Relaxed structures: amorphous Si63Al22B10Y5 oxynitride with 40% N

A learned potential made each cell by melting and quenching, and DFT then relaxed it at 0 K.

A cell of the glass, with its volume free (Al9B4N25O37Si26Y2), relaxed in r2SCAN+rVV10:
103
Lattice="10.6726 0 0 0 10.6726 0 0 0 10.6726" pbc="T T T"
N 5.743 1.881 0.066
N 10.649 10.311 0.069
N 7.927 3.321 0.21
B 6.537 8.988 0.798
O 7.127 7.792 1.291
O 8.88 1.09 1.376
N 0.7 7.924 1.374
Si 2.319 8.412 1.42
Si 5.808 0.948 1.536
O 4.292 4.882 1.547
Si 8.182 2.577 1.73
N 6.445 10.092 1.653
O 3.547 7.466 1.86
Al 0.22 9.571 2.106
N 2.24 9.911 2.151
O 9.075 9.169 2.373
N 6.803 1.921 2.558
Si 4.002 6.065 2.565
Si 8.044 7.947 2.641
O 4.538 0.976 2.699
O 1.565 3.305 2.888
N 9.152 3.286 2.942
O 8.894 6.653 3.127
Si 3.373 10.486 3.223
Y 8.067 0.133 3.51
O 2.737 5.63 3.52
O 10.604 10.621 3.524
Si 0.087 3.332 3.578
N 5.32 6.439 3.59
Al 5.446 2.391 3.862
Si 2.623 4.066 3.879
O 6.578 3.84 3.993
N 7.02 8.514 3.98
O 4.076 3.441 4.076
O 0.107 4.885 4.145
Si 5.254 8.052 4.075
O 2.546 0.854 4.172
N 4.057 9.221 4.165
Si 8.145 3.525 4.411
Si 1.002 0.626 4.55
Si 9.675 6.053 4.455
Al 6.473 5.448 4.664
N 0.286 2.132 4.825
N 8.374 5.131 5.152
N 8.288 2.17 5.358
N 10.461 7.211 5.436
O 2.214 3.99 5.504
O 6.597 10.449 5.626
O 5.416 1.953 5.683
Si 6.847 8.841 5.671
N 5.361 7.924 5.906
O 1.129 10.312 5.864
Si 9.777 2.155 6.083
B 1.016 6.945 6.115
Al 3.644 8.966 6.098
O 2.152 7.744 6.301
N 6.181 5.16 6.48
Si 5.536 0.593 6.634
O 8.027 8.553 6.62
O 4.071 10.588 6.596
O 10.29 3.615 6.703
Y 4.251 3.651 6.694
Si 1.149 4.143 6.73
Si 5.381 6.524 7.001
Al 9.473 7.777 6.985
O 10.04 0.945 7.143
Al 8.018 4.996 7.143
N 1.104 5.798 7.169
O 3.887 5.929 7.347
Si 0.435 10.391 7.328
O 10.411 9.018 7.788
O 1.945 3.347 7.896
N 9.106 6.284 7.96
Al 2.527 6.896 8.025
N 6.114 0.364 8.28
O 4.484 2.383 8.289
O 8.196 3.632 8.263
O 6.102 7.191 8.265
N 3.664 8.506 8.264
N 1.568 0.048 8.578
Si 10.58 5.84 8.582
Si 2.945 9.812 9.129
O 0.892 7.08 9.202
Si 5.007 1.282 9.301
Si 5.077 7.936 9.284
B 6.751 10.14 9.265
N 10.621 4.354 9.486
Si 9.117 3.399 9.56
Si 1.616 3.626 9.575
O 9.759 1.779 9.678
O 8.036 10.425 9.728
O 3.891 0.223 9.841
O 2.709 4.795 9.82
Si 0.918 0.939 9.943
O 5.765 4.238 9.997
N 6.077 9.105 10.04
O 4.437 6.795 10.175
Al 0.566 8.458 10.316
O 2.365 8.895 10.403
N 1.665 2.256 10.486
B 6.445 3.22 10.514
Al 4.311 5.091 10.501
Si 9.167 0.47 10.561

A cell of the glass, with its volume free (Al9B4N25O37Si26Y2), relaxed in r2SCAN+rVV10:
103
Lattice="10.7572 0 0 0 10.7572 0 0 0 10.7572" pbc="T T T"
O 2.3 5.179 0.507
O 6.888 7.844 0.713
O 4.755 9.372 0.828
Si 1.318 3.816 1.018
Si 4.956 2.266 1.08
O 4.407 3.848 1.08
O 8.417 5.801 1.226
O 10.34 9.745 1.174
Al 3.38 10.341 1.227
N 0.481 7.229 1.288
Si 10.083 0.635 1.38
O 10.61 4.332 1.376
O 6.503 2.344 1.481
O 0.819 1.266 1.588
Si 6.017 8.882 1.672
Si 3.327 4.847 1.787
Al 10.219 5.9 1.947
N 4.072 1.194 2.002
Si 0.655 8.775 2.07
O 3.92 6.205 2.321
O 6.893 10.135 2.251
Al 7.2 1.073 2.429
N 2.202 9.393 2.391
N 9.022 1.147 2.518
N 2.17 3.872 2.541
Si 7.933 5.139 2.733
O 8.538 3.746 3.163
N 5.687 8.138 3.152
N 6.387 5.388 3.261
Si 5.145 6.616 3.308
O 9.255 6.117 3.453
O 10.583 8.753 3.501
Si 4.414 1.215 3.697
Al 9.416 2.383 3.826
Si 2.731 9.584 4.026
N 6.226 1.389 4.092
Si 2.011 3.183 4.074
N 0.527 2.221 4.262
N 4.159 10.428 4.271
O 3.348 2.282 4.396
B 0.938 0.985 4.6
Y 6.201 9.706 4.738
O 8.411 8.554 4.753
Si 9.834 9.367 4.777
B 6.756 2.423 4.948
N 4.723 6.198 4.94
N 1.417 10.54 4.862
Si 6.101 5.164 5.014
Al 8.76 6.859 4.972
O 9.454 0.113 5.23
O 1.864 4.344 5.15
N 2.648 8.299 5.167
N 5.88 3.507 5.352
N 8.22 2.348 5.519
O 7.551 5.787 5.524
Si 3.684 7.185 5.931
O 10.614 8.687 6.133
Al 1.569 9.332 6.259
Si 8.447 0.785 6.415
Al 2.4 4.662 6.717
O 9.212 6.972 6.75
B 8.989 2.987 6.835
N 7.211 10.503 6.837
O 2.744 6.327 6.92
O 4.733 8.014 6.894
Si 5.439 3.602 6.991
B 9.634 8.233 7.144
O 3.834 3.757 7.331
N 9.368 4.311 7.254
N 6.257 5.008 7.409
Al 8.038 5.619 7.388
N 9.275 1.757 7.593
O 5.97 2.301 7.838
O 1.69 10.051 7.796
O 1.346 4.282 8.068
N 9.149 9.047 8.126
Si 7.478 9.655 8.311
Si 10.564 4.497 8.544
Si 4.788 7.912 8.568
O 6.23 8.686 8.716
Si 6.073 5.526 9.018
O 3.496 8.717 9.12
Si 2.153 9.551 9.248
Si 9.292 1.974 9.319
N 7.647 6.111 9.278
N 4.69 6.387 9.303
Si 6.24 2.501 9.431
O 10.712 5.93 9.434
O 10.061 3.381 9.595
Y 3.393 4.233 9.557
O 0.815 8.549 9.664
O 7.893 10.363 9.742
O 7.765 2.237 9.81
O 5.812 4.058 9.761
Al 9.546 9.696 9.866
O 4.983 1.821 10.231
N 10.222 0.821 10.275
Si 0.118 7.254 10.364
N 1.822 2.806 10.524
O 9.294 7.851 10.475
N 2.296 10.703 10.46
Si 1.279 1.251 10.725
Si 7.932 6.91 10.715

A cell of the glass, with its volume free (Al9B4N23O36Si24Y2), relaxed in r2SCAN+rVV10:
98
Lattice="10.5797 0 0 0 10.5797 0 0 0 10.5797" pbc="T T T"
O 7.601 2.621 0.079
B 6.886 9.528 0.102
Al 3.301 2.633 0.348
Si 2.03 5.222 0.51
O 9.095 0.392 0.629
N 8.01 5.876 0.669
Al 1.079 8.217 0.651
N 3.915 0.95 0.827
O 10.04 2.896 0.777
O 5.669 4.421 0.948
Al 9.525 4.809 0.905
Si 8.723 1.919 1.007
N 2.464 6.744 1.042
Si 8.821 9.379 1.039
O 1.946 9.641 1.058
O 2.125 3.736 1.369
N 4.395 8.871 1.528
N 7.144 9.402 1.584
Si 3.333 10.205 1.633
Si 6.643 5.507 1.652
N 10.123 8.652 1.803
Si 3.766 7.335 2.024
Al 0.651 3.215 2.329
N 5.573 6.815 2.337
Si 5.857 8.726 2.426
O 8.48 1.958 2.642
N 10.016 4.594 2.602
O 3.153 0.24 3.138
O 0.943 1.769 3.25
N 7.069 5.156 3.262
O 0.662 7.051 3.457
O 3.307 7.439 3.55
Si 10.548 8.5 3.459
O 1.659 4.689 3.705
Si 0.212 5.547 3.714
B 6.037 6.067 3.683
Si 1.768 0.546 3.876
N 5.625 9.149 4.036
Si 8.286 1.53 4.183
N 1.091 9.575 4.243
O 6.751 1.076 4.357
O 9.293 8.457 4.519
Al 8.233 4.658 4.568
O 9.281 0.419 4.799
Al 4.456 7.862 4.79
N 5.579 6.412 4.959
O 8.591 2.873 5.148
O 3.436 3.252 5.076
Si 2.486 4.539 5.089
N 9.846 5.441 5.112
Si 6.181 10.317 5.069
O 2.251 0.692 5.5
O 2.688 5.973 5.736
Si 1.995 9.413 5.72
Si 9.055 9.583 5.671
O 7.422 9.636 5.933
O 1.229 3.784 6.043
O 7.241 4.882 5.972
B 6.406 5.932 6.049
N 3.605 8.939 6.02
O 5.36 0.26 6.433
Al 2.588 2.375 6.364
Si 10.521 4.822 6.466
B 8.695 2.734 6.638
N 1.375 8.501 7.007
O 9.599 3.648 7.242
O 6.418 6.662 7.209
Al 2.269 6.85 7.202
O 8.108 1.767 7.29
N 9.509 9.517 7.286
Si 4.354 9.817 7.273
O 1.505 1.672 7.581
O 3.176 3.619 7.695
N 0.71 5.71 7.718
O 5.356 8.775 8.012
Y 7.564 10.369 8.093
N 3.81 6.415 8.223
Si 0.286 9.05 8.189
Si 5.359 7.151 8.297
Si 4.031 4.737 8.537
N 3.645 0.17 8.581
Y 1.021 3.51 8.72
Si 2.042 0.758 8.834
O 5.597 4.483 8.77
O 8.883 6.37 8.878
Si 10.51 6.372 9.104
O 0.83 10.337 9.061
N 0.423 7.914 9.504
O 6.195 7.023 9.698
O 4.848 2.358 9.772
N 6.183 10.446 9.919
Si 4.746 0.695 9.962
O 1.967 1.951 9.96
O 3.083 4.46 9.977
Si 7.814 7.008 9.963
Al 6.163 3.5 10.124
N 8.11 8.753 10.103
N 0.42 5.254 10.374

A cell of the glass, with its volume free (Al9B4N25O37Si26Y2), relaxed in r2SCAN+rVV10:
103
Lattice="10.7989 0 0 0 10.7989 0 0 0 10.7989" pbc="T T T"
O 10.32 7.265 0.01
N 4.378 3.118 0.055
Si 6.023 3.486 0.242
O 6.217 10.62 0.279
Si 1.286 1.258 0.46
N 8.009 6.648 0.573
Si 1.052 6.805 0.693
Si 8.953 8.113 0.702
B 4.428 8.363 0.713
N 6.17 5.019 0.961
O 0.675 10.69 1.059
O 6.837 2.441 1.262
N 1.591 8.146 1.526
O 2.195 1.907 1.696
Al 3.503 3.201 1.676
Si 10.182 4.359 1.655
N 0.773 5.506 1.745
N 4.413 9.27 1.652
Si 5.848 10.082 1.8
Si 7.46 5.58 1.953
N 9.691 8.844 1.991
Si 0.493 9.394 2.001
O 10.697 2.934 2.22
O 7.121 9.203 2.234
N 8.788 4.726 2.553
Si 6.146 2.231 2.669
O 4.734 2.924 2.845
O 5.799 0.566 2.949
O 2.398 4.075 2.862
B 1.552 5.194 2.934
B 2.147 8.289 2.859
Al 1.289 2.532 3.257
O 6.838 6.287 3.312
Al 8.496 9.246 3.304
O 3.138 7.553 3.411
N 1.367 9.358 3.484
O 6.964 2.434 4.075
O 1.255 5.761 4.134
O 9.064 10.671 4.067
O 5.498 8.188 4.503
O 8.142 8.203 4.648
N 1.561 1.047 4.736
Y 8.854 3.827 4.664
Si 6.839 7.239 4.656
Al 5.861 1.137 4.833
N 0.425 3.367 4.754
Si 3.928 7.933 4.779
Si 1.695 10.098 4.962
Si 0.823 4.886 5.467
N 3.178 9.289 5.533
Si 8.697 0.187 5.588
N 4.434 1.822 5.711
Si 0.379 1.957 5.685
O 9.555 1.613 5.755
O 3.871 6.668 5.77
N 7.042 0.21 5.882
N 10.089 5.343 6.021
N 6.947 6.585 6.209
O 0.67 9.766 6.195
O 2.187 4.799 6.417
Al 2.742 1.65 6.488
Si 3.613 5.487 6.831
O 9.245 9.926 6.77
N 5.067 4.493 6.909
Si 4.907 2.78 7.033
O 1.108 2.065 7.088
Si 3.571 9.57 7.203
B 10.61 10.027 7.239
N 7.853 4.18 7.289
Si 6.525 5.369 7.284
Si 6.335 0.247 7.428
O 5.142 9.925 7.357
O 2.78 0.179 7.459
Si 9.461 5.003 7.535
Y 8.032 8.036 7.571
N 6.148 1.912 7.84
O 3.513 2.638 7.917
Si 7.535 2.813 8.348
O 10.468 3.972 8.296
O 3.559 6.161 8.293
O 8.768 1.82 8.361
N 9.163 6.345 8.568
N 2.888 8.809 8.587
O 7.207 10.258 8.587
N 0.082 10.375 8.569
O 6.42 6.218 8.728
Al 1.888 10.408 8.906
Al 9.848 0.917 9.391
Si 3.209 7.319 9.358
Al 3.134 2.702 9.619
O 7.005 3.489 9.732
Si 0.259 3.591 9.759
O 1.851 3.853 9.898
O 2.454 0.917 10.076
O 1.92 6.692 10.146
Si 9.274 5.985 10.193
O 8.193 8.822 10.232
Si 7.541 10.348 10.204
N 0.124 2.017 10.328
Al 6.102 6.346 10.462
N 4.547 7.432 10.517
O 8.724 0.466 10.641
N 9.957 4.551 10.741

A cell of the glass, with its volume free (Al9B4N25O37Si26Y2), relaxed in r2SCAN+rVV10:
103
Lattice="10.7517 0 0 0 10.7517 0 0 0 10.7517" pbc="T T T"
O 4.411 0.285 0
B 8.327 0.469 0.068
N 2.994 2.816 0.1
N 2.438 5.733 0.242
Si 3.588 4.457 0.325
Si 6.313 4.896 0.354
Al 6.627 7.557 0.65
O 1.278 1.127 0.824
O 6.565 3.326 0.794
Al 9.408 8.668 0.867
Si 4.197 9.614 0.859
Si 1.35 10.277 0.999
O 0.759 3.579 1.199
N 8.415 1.153 1.377
O 8.894 3.853 1.389
Si 1.858 2.445 1.523
O 5.96 5.994 1.588
Si 1.541 6.216 1.642
N 5.571 8.995 1.575
O 1.198 7.808 1.717
Si 7.718 2.751 1.801
O 4.096 4.285 1.837
O 8.115 7.905 1.778
O 10.712 5.743 1.897
N 2.827 10.04 1.885
Si 10.286 4.212 2.048
N 10.636 9.869 2.029
Si 9.599 0.563 2.548
O 0.039 1.724 2.802
N 2.365 5.8 3.119
Si 0.55 8.498 3.073
N 2.402 2.806 3.17
Si 3.281 4.322 3.227
Al 5.584 5.874 3.343
Si 5.469 8.851 3.263
N 7.305 2.94 3.435
N 4.628 7.415 3.634
Si 2.927 9.971 3.593
O 9.927 3.852 3.711
Al 8.201 7.833 3.664
O 9.992 7.912 3.733
O 7.331 6.121 3.853
O 6.939 9.12 3.913
O 4.526 10.058 3.957
N 1.992 8.566 4.105
N 9.055 0.803 4.176
Al 8.101 4.429 4.16
Si 3.051 7.049 4.176
Si 10.118 2.174 4.276
N 4.595 4.507 4.272
O 2.243 0.416 4.408
Si 2.097 1.992 4.71
Y 6.95 1.143 4.855
N 0.554 2.099 5.5
O 8.282 7.795 5.591
O 3.241 2.583 5.68
Si 4.518 3.621 5.705
N 2.962 6.591 5.789
N 8.202 4.867 5.88
O 5.82 2.739 6.082
Al 7.248 6.374 6.087
O 5.585 6.705 6.233
O 9.116 2.758 6.508
B 8.38 3.932 6.887
Si 4.213 6.154 6.853
Y 1.879 8.1 6.897
Si 10.413 1.878 7.028
O 4.373 4.535 7.026
Si 8.554 8.272 7.116
O 7.11 1.163 7.211
N 9.675 0.321 7.499
O 1.157 10.202 7.496
N 10.151 8.5 7.648
B 10.548 9.942 7.611
Al 6.379 2.694 7.865
N 7.617 7.042 7.941
N 7.533 9.397 7.898
Si 8.046 0.247 8.159
N 7.667 4.022 8.164
O 3.561 9.313 8.196
O 0.419 2.427 8.316
N 3.822 6.713 8.45
B 6.926 8.237 8.571
O 9.673 5.784 8.662
N 1.284 7.033 8.694
O 2.331 4.438 8.751
Al 2.275 10.346 8.848
O 2.821 1.283 8.897
Si 8.042 5.566 8.879
Si 10.438 7.205 8.959
O 5.214 2.273 9.085
Al 1.87 2.841 9.102
Si 2.414 5.983 9.23
Si 4.349 8.182 9.177
O 7.886 1.021 9.621
N 5.982 8.246 9.615
Si 4.074 1.649 9.972
O 4.916 4.767 10.236
O 1.337 9.831 10.22
N 7.419 5.892 10.391
O 10.008 7.668 10.405
O 3.589 8.486 10.594
O 8.75 9.958 10.709

A cell of the glass, with its volume free (Al9B4N25O37Si26Y2), relaxed in r2SCAN+rVV10:
103
Lattice="10.6416 0 0 0 10.6416 0 0 0 10.6416" pbc="T T T"
Si 8.133 8.671 0.087
Si 3.114 8.403 0.211
O 2.202 7.038 0.422
O 0.146 5.562 0.452
N 4.794 8.612 0.578
N 9.599 8.015 0.661
N 7.983 5.475 0.998
Si 9.49 6.335 1.011
O 5.084 6.132 1.118
N 1.813 3.371 1.186
O 9.238 2.373 1.285
Al 0.493 8.804 1.373
Si 5.248 1.522 1.454
N 7.523 9.543 1.48
O 6.698 2.138 1.551
N 2.338 9.211 1.578
Si 5.788 9.308 1.745
O 4.166 2.487 2.169
N 5.041 0.064 2.312
Si 8.07 2.327 2.417
Si 2.56 2.546 2.417
Y 1.455 5.413 2.406
O 10.331 10.213 2.365
Si 4.706 6.597 2.635
N 9.612 6.027 2.734
Al 3.319 10.318 2.695
Si 8.073 5.27 2.773
O 3.157 7.065 2.844
Si 8.687 10.016 2.75
O 2.081 1.002 2.854
N 0.829 7.758 2.862
B 2.264 8.256 2.892
O 5.682 8.026 2.967
N 8.111 0.837 3.449
N 7.838 3.727 3.353
Si 10.056 7.369 3.642
O 4.849 5.403 3.661
Al 1.01 10.392 3.721
O 2.421 3.332 3.863
O 7.316 6.276 3.936
N 8.86 8.666 3.909
N 2.567 9.264 4.001
Al 7.065 8.088 4.174
B 7.061 0.484 4.425
O 0.929 5.194 4.469
O 6.736 9.814 4.68
Y 6.208 4.267 4.811
O 6.415 1.581 5.079
O 10.259 7.198 5.26
Si 2.638 2.925 5.439
N 0.452 10.006 5.479
O 2.127 1.361 5.583
O 4.301 2.811 5.568
Al 2.187 8.699 5.718
Si 0.699 5.971 5.818
Al 9.584 8.908 5.818
O 1.913 7.01 6.188
O 4.624 0.206 6.284
Si 5.282 1.658 6.264
Si 0.862 0.757 6.432
N 10.449 2.02 6.829
N 1.987 3.74 6.786
N 6.871 4.543 7.01
O 7.948 2.124 7.127
N 10.385 5.229 7.084
N 3.378 8.936 7.065
O 8.871 10.285 7.117
O 5.81 7.233 7.17
B 3.949 10.164 7.224
N 8.919 7.958 7.269
N 4.213 5.363 7.358
Si 0.379 3.596 7.563
Al 3.992 7.284 7.568
Si 9.147 1.221 7.663
Si 5.841 5.68 7.656
O 1.203 0.079 7.872
N 5.589 2.183 7.877
Si 7.071 3.175 7.986
Si 3.045 4.396 8.041
Si 9.663 6.572 8.034
B 8.661 9.131 8.018
O 3.688 0.387 8.467
O 0.241 7.284 8.812
O 2.116 5.331 8.907
Si 2.146 0.04 9.148
Si 4.433 1.879 9.073
O 9.255 1.147 9.242
N 3.242 3.067 9.182
O 8.684 5.972 9.185
N 0.336 3.278 9.295
O 8.346 9.406 9.299
O 6.074 5.651 9.426
O 4.127 7.346 9.377
N 7.739 3.481 9.532
O 2.26 9.211 9.698
Al 1.181 6.317 9.865
Si 7.582 5.09 10.008
Al 9.334 2.622 10.168
Si 1.759 2.851 10.19
O 1.853 1.143 10.271
Si 5.395 7.115 10.428
O 6.951 7.639 10.39
O 4.946 1.356 10.5
